Orthorhombic Zr3Pt from first principles

Zr3Pt was modelled from Hf3Co (Cmcm; itself a constructed crystal) by replacing Co by Pt, then replacing Hf by Zr.

How was it computed?
We optimised the atoms and lattice with plane-wave PBEsol, keeping the symmetry. For comparison we relaxed it with the hybrid HSE06, the machine-learned potential PET-OMat-S and r2SCAN.

Computing times, on virtual CPUs of a shared AMD EPYC server
Method | k-points | One run
PBEsol | 12×12×4 | 70 s on 1 CPU
r2SCAN | 12×12×4 | 80 s on 1 CPU
HSE06 | 10×10×3 | 93 s on 8 CPUs
PET-OMat-S | n/a | under 1 s on 1 CPU
One run is the wall time to compute the 8-atom cell from scratch, at fixed geometry with those k-points, plus any analysis of its bands, orbitals and charges, which differs between methods.

HSE06 tends to make a metal's bands too wide and its moments too large, so a GGA is often nearer to measurement. The density of states is a broadened average over interpolated bands, and can be 20% or more from the value at the Fermi level itself.

Where are the atoms?
The crystal is orthorhombic (Cmcm). Its primitive cell in POSCAR format:
Zr3Pt
1.0
1.6472 -5.2977 0
1.6472 5.2977 0
0 0 9.4126
Pt Zr
2 6
Direct
0.2194 0.7806 0.25
0.7806 0.2194 0.75
0.9264 0.0736 0.25
0.0736 0.9264 0.75
0.632 0.368 0.0412
0.368 0.632 0.9588
0.368 0.632 0.5412
0.632 0.368 0.4588

What does the calculation predict?
Property | PBEsol | HSE06 | PET-OMat-S | r2SCAN
Formation energy (eV/atom) | −0.573 | −0.628 | −0.575 | −0.620
Volume per atom (Å³) | 20.53 | 21.30 | 21.39 | 21.34
Bulk modulus (GPa) | 120 | 114 | 114 | 112
Density of states at E_F (states/eV per atom) | 0.99 | 0.80 | n/a | 0.99
Shear modulus (GPa) | 36 | 36 | 33 | 35
Debye temperature from elasticity (K) | 239 | 240 | 230 | 238
Highest phonon at Γ (cm⁻¹) | 221 | 214 | 211 | 213

It has no band gap in PBEsol, and the states at the Fermi level are mainly Zr d. It has none in HSE06 either.

What is known of its stability?
At 0 K, PBEsol finds no imaginary vibration at the zone centre.